Relaxed structures from a DFT study of CH3 adsorbed on Mo(110) precovered with 12.5 C per nm²

They can include metastable forms and reference structures, such as a clean host or a free molecule. Learned potentials proposed many of the starting structures, and made any amorphous part.

A slab (C14Mo64), relaxed in rev-vdW-DF2 with the first 32 atoms held:
78
Lattice="10.9074 0 0 -3.6358 10.2836 0 0 0 22.5" pbc="T T F"
Mo 0 0 6
Mo 2.727 0 6
Mo 5.454 0 6
Mo 8.181 0 6
Mo -0.909 2.571 6
Mo 1.818 2.571 6
Mo 4.545 2.571 6
Mo 7.272 2.571 6
Mo -1.818 5.142 6
Mo 0.909 5.142 6
Mo 3.636 5.142 6
Mo 6.363 5.142 6
Mo -2.727 7.713 6
Mo 0 7.713 6
Mo 2.727 7.713 6
Mo 5.454 7.713 6
Mo 0.909 1.285 8.226
Mo 3.636 1.285 8.226
Mo 6.363 1.285 8.226
Mo 9.089 1.285 8.226
Mo 0 3.856 8.226
Mo 2.727 3.856 8.226
Mo 5.454 3.856 8.226
Mo 8.181 3.856 8.226
Mo -0.909 6.427 8.226
Mo 1.818 6.427 8.226
Mo 4.545 6.427 8.226
Mo 7.272 6.427 8.226
Mo -1.818 8.998 8.226
Mo 0.909 8.998 8.226
Mo 3.636 8.998 8.226
Mo 6.363 8.998 8.226
Mo 5.351 0.072 10.286
Mo 10.011 2.515 10.422
Mo 6.388 5.173 10.383
Mo -2.686 7.73 10.449
Mo 0.031 7.701 10.448
Mo -0.933 10.249 10.43
Mo 0.007 0.016 10.518
Mo 1.782 2.536 10.509
Mo 4.475 2.6 10.495
Mo 7.28 2.587 10.49
Mo -1.812 5.146 10.486
Mo 0.971 5.125 10.501
Mo 3.718 5.196 10.545
Mo 2.779 7.734 10.465
Mo 5.536 7.69 10.55
Mo 4.508 10.254 10.524
C 2.902 9.471 11.728
C 7.411 2.843 12.549
Mo -0.356 3.712 12.637
C 8.951 5 12.63
Mo 0.991 8.967 12.608
Mo 3.262 0.956 12.713
Mo 6.109 1.144 12.678
C 4.515 2.483 12.689
Mo 5.696 4.068 12.667
C 3.974 5.292 12.714
Mo 7.403 6.41 12.666
Mo -0.5 6.487 12.689
C 5.525 7.487 12.72
Mo 6.545 9.249 12.732
Mo 8.799 1.331 12.848
Mo 2.627 3.63 12.768
C 1.038 5.094 12.853
Mo 2.408 6.524 12.869
Mo -1.769 8.894 12.873
Mo 3.953 8.978 13.344
Mo 0.543 1.325 13.487
C -0.204 8.021 13.878
C 2.198 2.151 14.038
Mo 8.164 3.878 14.045
C 7.378 0.441 14.108
Mo 4.928 6.329 14.132
C -3.004 9.728 14.15
C 9.862 2.525 14.17
C 6.602 5.164 14.346
C 3.232 7.432 14.45

A slab (C14Mo64), relaxed in rev-vdW-DF2 with the first 32 atoms held:
78
Lattice="10.9074 0 0 -3.6358 10.2836 0 0 0 22.5" pbc="T T F"
Mo 0 0 6
Mo 2.727 0 6
Mo 5.454 0 6
Mo 8.181 0 6
Mo -0.909 2.571 6
Mo 1.818 2.571 6
Mo 4.545 2.571 6
Mo 7.272 2.571 6
Mo -1.818 5.142 6
Mo 0.909 5.142 6
Mo 3.636 5.142 6
Mo 6.363 5.142 6
Mo -2.727 7.713 6
Mo 0 7.713 6
Mo 2.727 7.713 6
Mo 5.454 7.713 6
Mo 0.909 1.285 8.226
Mo 3.636 1.285 8.226
Mo 6.363 1.285 8.226
Mo 9.089 1.285 8.226
Mo 0 3.856 8.226
Mo 2.727 3.856 8.226
Mo 5.454 3.856 8.226
Mo 8.181 3.856 8.226
Mo -0.909 6.427 8.226
Mo 1.818 6.427 8.226
Mo 4.545 6.427 8.226
Mo 7.272 6.427 8.226
Mo -1.818 8.998 8.226
Mo 0.909 8.998 8.226
Mo 3.636 8.998 8.226
Mo 6.363 8.998 8.226
Mo 1.792 2.567 10.445
Mo 6.374 5.16 10.38
Mo 0.017 7.726 10.39
Mo 1.81 10.279 10.359
Mo 2.695 0.004 10.501
Mo 10.012 2.509 10.486
Mo 4.487 2.601 10.46
Mo 7.286 2.579 10.457
Mo 0.958 5.143 10.52
Mo 9.1 5.079 10.475
Mo 3.712 5.197 10.502
Mo -2.716 7.705 10.485
Mo 2.72 7.74 10.462
Mo 5.436 7.693 10.542
Mo 4.535 10.227 10.492
Mo 7.246 10.282 10.454
Mo 6.021 1.253 12.541
C -2.404 7.925 12.53
C 4.31 2.371 12.571
C 7.372 2.78 12.577
C 8.983 4.886 12.634
C -0.919 10.266 12.624
Mo 8.903 1.325 12.675
Mo -0.29 3.684 12.734
Mo 2.611 3.672 12.723
Mo 5.572 4.064 12.662
C 1.026 5.186 12.735
C 3.931 5.392 12.712
Mo 7.365 6.187 12.65
Mo -0.618 6.557 12.677
Mo 2.356 6.643 12.71
Mo 0.8 9.102 12.707
Mo 6.608 8.938 12.835
Mo 1.002 1.106 12.899
Mo 3.59 9.12 12.954
Mo 5.133 6.587 13.853
C 2.037 10.16 13.933
Mo 3.634 1.201 14.003
Mo 8.055 3.844 14.032
Mo -1.649 8.924 14.042
C 2.002 2.408 14.132
C 9.71 2.471 14.057
C 0.083 7.778 14.053
C 5.039 8.592 14.101
C -3.334 10.028 14.191
C 6.473 5.128 14.361

A slab (C14Mo64), relaxed in rev-vdW-DF2 with the first 32 atoms held:
78
Lattice="10.9074 0 0 -3.6358 10.2836 0 0 0 22.5" pbc="T T F"
Mo 0 0 6
Mo 2.727 0 6
Mo 5.454 0 6
Mo 8.181 0 6
Mo -0.909 2.571 6
Mo 1.818 2.571 6
Mo 4.545 2.571 6
Mo 7.272 2.571 6
Mo -1.818 5.142 6
Mo 0.909 5.142 6
Mo 3.636 5.142 6
Mo 6.363 5.142 6
Mo -2.727 7.713 6
Mo 0 7.713 6
Mo 2.727 7.713 6
Mo 5.454 7.713 6
Mo 0.909 1.285 8.226
Mo 3.636 1.285 8.226
Mo 6.363 1.285 8.226
Mo 9.089 1.285 8.226
Mo 0 3.856 8.226
Mo 2.727 3.856 8.226
Mo 5.454 3.856 8.226
Mo 8.181 3.856 8.226
Mo -0.909 6.427 8.226
Mo 1.818 6.427 8.226
Mo 4.545 6.427 8.226
Mo 7.272 6.427 8.226
Mo -1.818 8.998 8.226
Mo 0.909 8.998 8.226
Mo 3.636 8.998 8.226
Mo 6.363 8.998 8.226
Mo 5.424 0.071 10.356
Mo 1.806 2.525 10.378
Mo 0.852 5.075 10.444
Mo 6.336 5.12 10.416
Mo 8.191 7.679 10.419
Mo -3.593 10.238 10.372
Mo -0.851 10.267 10.441
Mo 8.187 0.005 10.53
Mo -0.891 2.569 10.545
Mo 4.514 2.592 10.478
Mo 7.297 2.607 10.463
Mo 3.598 5.217 10.496
Mo 0.043 7.637 10.492
Mo 5.494 7.721 10.509
Mo 2.779 7.835 10.517
Mo 9.005 5.11 10.55
C 3.118 9.624 11.93
C 0.68 4.602 12.533
C 3.01 0.095 12.586
Mo 1.138 0.994 12.584
Mo 9.314 1.196 12.645
C 4.345 2.43 12.623
Mo 6.164 1.423 12.666
Mo 2.532 3.545 12.663
Mo 5.288 4.26 12.68
C 3.573 5.294 12.736
Mo 1.801 6.413 12.668
Mo 7.166 6.353 12.717
C 0.012 7.511 12.676
Mo -1.682 8.569 12.655
Mo 4.411 7.147 12.839
Mo 6.572 9.043 12.752
Mo 1.174 9.2 12.757
Mo -1.016 5.765 12.916
Mo 8.031 3.585 13.213
Mo -0.027 3.188 13.684
C 2.625 7.862 13.759
C 7.798 1.575 13.873
C 6.691 4.81 13.934
C 8.206 7.499 13.876
Mo 3.608 1.251 14.017
Mo 3.605 9.646 13.964
C 5.337 8.476 14.057
C 1.76 2.252 14.19
C 5.349 0.223 14.339
C -1.431 4.38 14.341

A slab (C15H3Mo64), relaxed in rev-vdW-DF2 with the first 32 atoms held:
82
Lattice="10.9074 0 0 -3.6358 10.2836 0 0 0 22.5" pbc="T T F"
Mo 0 0 6
Mo 2.727 0 6
Mo 5.454 0 6
Mo 8.181 0 6
Mo -0.909 2.571 6
Mo 1.818 2.571 6
Mo 4.545 2.571 6
Mo 7.272 2.571 6
Mo -1.818 5.142 6
Mo 0.909 5.142 6
Mo 3.636 5.142 6
Mo 6.363 5.142 6
Mo -2.727 7.713 6
Mo 0 7.713 6
Mo 2.727 7.713 6
Mo 5.454 7.713 6
Mo 0.909 1.285 8.226
Mo 3.636 1.285 8.226
Mo 6.363 1.285 8.226
Mo 9.089 1.285 8.226
Mo 0 3.856 8.226
Mo 2.727 3.856 8.226
Mo 5.454 3.856 8.226
Mo 8.181 3.856 8.226
Mo -0.909 6.427 8.226
Mo 1.818 6.427 8.226
Mo 4.545 6.427 8.226
Mo 7.272 6.427 8.226
Mo -1.818 8.998 8.226
Mo 0.909 8.998 8.226
Mo 3.636 8.998 8.226
Mo 6.363 8.998 8.226
Mo 5.412 0.047 10.298
Mo 9.944 2.529 10.378
Mo 6.354 5.117 10.384
Mo -2.661 7.709 10.389
Mo 0.016 7.72 10.417
Mo 2.769 7.756 10.45
Mo 1.738 2.522 10.529
Mo 4.454 2.567 10.522
Mo 7.214 2.588 10.52
Mo -1.804 5.11 10.475
Mo 0.991 5.17 10.506
Mo 3.733 5.17 10.544
Mo -0.981 10.224 10.487
Mo -3.626 10.281 10.514
Mo 4.506 10.254 10.502
Mo 5.568 7.707 10.579
C 2.933 9.396 11.911
C 9.007 4.923 12.539
Mo 0.917 9.084 12.486
Mo 5.924 1.164 12.573
C 1.275 2.188 12.621
Mo 7.468 6.355 12.638
Mo 8.918 1.514 12.681
C 7.28 2.734 12.715
Mo -0.233 3.669 12.692
Mo 2.714 3.805 12.659
Mo 5.598 4.057 12.749
C 1.077 5.187 12.732
Mo -0.532 6.54 12.709
C 5.902 7.698 12.68
C 4.001 5.472 12.833
Mo 2.35 6.704 12.766
Mo 2.882 0.902 12.884
C 4.314 2.399 12.864
Mo 7.551 9.179 12.952
Mo 4.631 9.146 13.114
C -2.151 7.569 13.674
C 9.736 0 13.898
Mo 8.172 3.934 14.014
C 0.858 7.686 13.971
Mo 5.058 6.552 14.116
Mo 0.273 1.393 14.209
C 6.526 5.198 14.275
C 1.787 0.018 14.358
C 9.771 2.827 14.471
Mo -0.853 8.63 14.537
H 3.683 9.166 15.038
C 4.068 8.131 15.328
H 3.15 7.674 15.735
H 4.783 8.342 16.146

A slab (C15H3Mo64), relaxed in rev-vdW-DF2 with the first 32 atoms held:
82
Lattice="10.9074 0 0 -3.6358 10.2836 0 0 0 22.5" pbc="T T F"
Mo 0 0 6
Mo 2.727 0 6
Mo 5.454 0 6
Mo 8.181 0 6
Mo -0.909 2.571 6
Mo 1.818 2.571 6
Mo 4.545 2.571 6
Mo 7.272 2.571 6
Mo -1.818 5.142 6
Mo 0.909 5.142 6
Mo 3.636 5.142 6
Mo 6.363 5.142 6
Mo -2.727 7.713 6
Mo 0 7.713 6
Mo 2.727 7.713 6
Mo 5.454 7.713 6
Mo 0.909 1.285 8.226
Mo 3.636 1.285 8.226
Mo 6.363 1.285 8.226
Mo 9.089 1.285 8.226
Mo 0 3.856 8.226
Mo 2.727 3.856 8.226
Mo 5.454 3.856 8.226
Mo 8.181 3.856 8.226
Mo -0.909 6.427 8.226
Mo 1.818 6.427 8.226
Mo 4.545 6.427 8.226
Mo 7.272 6.427 8.226
Mo -1.818 8.998 8.226
Mo 0.909 8.998 8.226
Mo 3.636 8.998 8.226
Mo 6.363 8.998 8.226
Mo 5.402 0.053 10.3
Mo 10.903 0.004 10.449
Mo 9.946 2.53 10.381
Mo 6.358 5.12 10.393
Mo -2.655 7.687 10.375
Mo 0.014 7.719 10.424
Mo 1.741 2.505 10.525
Mo 4.452 2.571 10.529
Mo 7.218 2.588 10.522
Mo -1.796 5.099 10.479
Mo 0.991 5.168 10.519
Mo 2.766 7.75 10.465
Mo -0.991 10.22 10.471
Mo 4.503 10.256 10.505
Mo 3.732 5.179 10.556
Mo 5.568 7.723 10.591
C 2.929 9.402 11.9
C 9.012 4.91 12.55
Mo 0.909 9.088 12.486
Mo 5.96 1.163 12.579
C 1.258 2.131 12.597
Mo 7.468 6.341 12.632
Mo 8.903 1.48 12.696
C 7.297 2.749 12.707
Mo -0.217 3.64 12.696
Mo 2.713 3.812 12.652
C 1.071 5.179 12.748
Mo -0.55 6.547 12.717
C 5.866 7.673 12.666
Mo 5.613 4.056 12.753
Mo 2.328 6.7 12.797
Mo 7.415 9.152 12.809
Mo 2.915 0.93 12.918
C 4.331 2.406 12.853
C 3.989 5.467 12.867
Mo 4.568 9.122 13.146
C -2.157 7.709 13.541
C 6.088 10.263 13.912
Mo 8.2 3.916 14.026
C 0.8 7.71 13.997
Mo 5.071 6.541 14.135
Mo 0.321 1.305 14.219
C 6.555 5.2 14.277
C 9.808 2.763 14.434
Mo -0.875 8.732 14.508
C 2.053 0.282 14.63
H 3.691 9.154 15.092
C 4.093 8.12 15.36
H 3.187 7.646 15.777
H 4.821 8.328 16.167

A slab (C14Mo64), relaxed in rev-vdW-DF2 with the first 32 atoms held:
78
Lattice="10.9074 0 0 -3.6358 10.2836 0 0 0 22.5" pbc="T T F"
Mo 0 0 6
Mo 2.727 0 6
Mo 5.454 0 6
Mo 8.181 0 6
Mo -0.909 2.571 6
Mo 1.818 2.571 6
Mo 4.545 2.571 6
Mo 7.272 2.571 6
Mo -1.818 5.142 6
Mo 0.909 5.142 6
Mo 3.636 5.142 6
Mo 6.363 5.142 6
Mo -2.727 7.713 6
Mo 0 7.713 6
Mo 2.727 7.713 6
Mo 5.454 7.713 6
Mo 0.909 1.285 8.226
Mo 3.636 1.285 8.226
Mo 6.363 1.285 8.226
Mo 9.089 1.285 8.226
Mo 0 3.856 8.226
Mo 2.727 3.856 8.226
Mo 5.454 3.856 8.226
Mo 8.181 3.856 8.226
Mo -0.909 6.427 8.226
Mo 1.818 6.427 8.226
Mo 4.545 6.427 8.226
Mo 7.272 6.427 8.226
Mo -1.818 8.998 8.226
Mo 0.909 8.998 8.226
Mo 3.636 8.998 8.226
Mo 6.363 8.998 8.226
Mo 5.394 0.059 10.283
Mo 9.939 2.531 10.382
Mo 6.356 5.112 10.377
Mo -2.662 7.704 10.393
Mo 0.017 7.722 10.419
Mo 1.732 2.525 10.53
Mo 4.446 2.578 10.521
Mo 7.213 2.587 10.513
Mo -1.804 5.11 10.477
Mo 0.995 5.174 10.513
Mo 2.774 7.766 10.479
Mo -0.984 10.226 10.487
Mo -3.63 10.277 10.521
Mo 4.514 10.254 10.491
Mo 3.725 5.181 10.552
Mo 5.576 7.687 10.566
C 2.9 9.442 11.872
C 9.005 4.919 12.541
Mo 0.904 9.092 12.501
Mo 5.889 1.178 12.571
C 1.262 2.19 12.628
Mo 7.465 6.342 12.639
Mo 8.905 1.51 12.68
C 7.259 2.724 12.71
Mo -0.244 3.671 12.697
Mo 2.696 3.808 12.66
Mo 5.581 4.06 12.737
C 1.07 5.192 12.741
Mo -0.54 6.543 12.708
C 5.885 7.651 12.696
C 3.999 5.473 12.81
Mo 2.345 6.716 12.818
Mo 2.859 0.896 12.885
C 4.292 2.407 12.873
Mo 4.595 9.117 12.981
Mo 7.529 9.143 12.966
C -2.163 7.538 13.7
C 6.043 10.231 13.859
Mo 8.156 3.92 14.005
C 0.854 7.691 13.987
Mo 5.055 6.479 14.121
Mo 0.233 1.367 14.185
C 6.525 5.196 14.31
C -1.885 10.276 14.336
C 9.758 2.814 14.464
Mo -0.868 8.617 14.545
